Relaxed surfaces of Cs2SiAs2 (Ibam)

Miller indices refer to the conventional cell with roughly a = 7.5 Å, b = 14.2 Å, c = 6.4 Å. A slab's termination, or an adsorbate's site, needn't be the most stable one. Unless it was free, the lattice is the bulk crystal's, which may come from another functional.

A (010) slab (8 As, 8 Cs and 4 Si atoms), relaxed in r2SCAN+rVV10:
20
Lattice="6.4154 0 0 0 7.5403 0 0 0 27.8512" pbc="T T F"
Cs 3.208 1.363 8.142
Cs 0 6.177 8.142
As 0 2.567 9.012
As 3.208 4.973 9.012
Si 1.604 3.77 10.315
Si 4.812 3.77 10.315
As 3.208 2.568 11.61
As 0 4.972 11.61
Cs 0 1.227 12.44
Cs 3.208 6.314 12.44
Cs 3.208 2.543 15.411
Cs 0 4.997 15.411
As 0 1.202 16.241
As 3.208 6.338 16.241
Si 1.604 0 17.536
Si 4.812 0 17.536
As 3.208 1.203 18.839
As 0 6.337 18.839
Cs 0 2.407 19.709
Cs 3.208 5.134 19.709

A (130) slab (12 As, 12 Cs and 6 Si atoms), relaxed in r2SCAN+rVV10:
30
Lattice="6.4154 0 0 3.2077 13.4214 0 0 0 30.8128" pbc="T T F"
Cs 6.415 5.781 8.223
As 3.208 6.119 9.63
Cs 3.208 9.598 10.846
As 6.415 8.145 10.955
Si 1.606 6.413 11.374
Si 4.809 6.413 11.374
Cs 3.208 3.084 11.729
As 6.415 4.697 11.755
Cs 6.415 11.71 12.334
As 3.208 6.704 13.122
As 3.208 12.395 13.657
Cs 6.415 7.362 14.541
As 3.208 0.987 14.935
Cs 6.415 2.557 14.853
Si 4.799 12.709 15.406
Si 8.032 12.709 15.406
As 6.415 11.009 15.877
Cs 3.208 9.439 15.96
Cs 3.208 4.634 16.272
As 3.208 13.022 17.155
As 6.415 5.292 17.691
Cs 3.208 0.285 18.479
As 3.208 7.298 19.057
Cs 6.415 8.912 19.083
Si 1.602 5.583 19.438
Si 4.814 5.583 19.438
As 3.208 3.851 19.858
Cs 6.415 2.397 19.967
As 6.415 5.876 21.183
Cs 3.208 6.215 22.59

A (100) slab (12 As, 12 Cs and 6 Si atoms), relaxed in r2SCAN+rVV10:
30
Lattice="6.4154 0 0 0 14.4511 0 0 0 29.0026" pbc="T T F"
Cs 0 5.098 8.359
Cs 3.208 9.353 8.359
As 3.208 5.934 9.546
As 0 8.517 9.546
Si 1.604 7.226 10.764
Si 4.812 7.226 10.764
Cs 0 2.098 11.945
As 0 5.913 11.946
As 3.208 8.538 11.946
Cs 3.208 12.353 11.945
Cs 3.208 5.042 13.242
Cs 0 9.409 13.242
As 3.208 1.326 13.334
As 0 13.125 13.334
Si 1.604 0 14.501
Si 4.812 0 14.501
As 0 1.326 15.668
As 3.208 13.125 15.668
Cs 0 5.042 15.76
Cs 3.208 9.409 15.76
Cs 3.208 2.098 17.058
As 3.208 5.913 17.056
As 0 8.538 17.056
Cs 0 12.353 17.058
Si 1.604 7.226 18.239
Si 4.812 7.226 18.239
As 0 5.934 19.457
As 3.208 8.517 19.457
Cs 3.208 5.098 20.644
Cs 0 9.353 20.644

A (010) slab (12 As, 12 Cs and 6 Si atoms), relaxed in r2SCAN+rVV10 with the first 10 atoms held:
30
Lattice="6.4154 0 0 0 7.5403 0 0 0 35.0767" pbc="T T F"
Cs 3.208 2.541 15.416
Cs 0 4.999 15.416
As 0 1.179 16.222
As 3.208 6.361 16.222
Si 1.604 0 17.538
Si 4.812 0 17.538
As 3.208 1.179 18.855
As 0 6.361 18.855
Cs 0 2.541 19.661
Cs 3.208 4.999 19.661
Cs 3.208 1.363 8.142
Cs 0 6.177 8.142
As 0 2.567 9.012
As 3.208 4.973 9.012
Si 1.604 3.77 10.315
Si 4.812 3.77 10.315
As 3.208 2.568 11.61
As 0 4.972 11.61
Cs 0 1.227 12.44
Cs 3.208 6.314 12.44
Cs 3.208 1.227 22.637
Cs 0 6.314 22.637
As 0 2.568 23.467
As 3.208 4.972 23.467
Si 1.604 3.77 24.762
Si 4.812 3.77 24.762
As 3.208 2.567 26.065
As 0 4.973 26.065
Cs 0 1.363 26.935
Cs 3.208 6.177 26.935
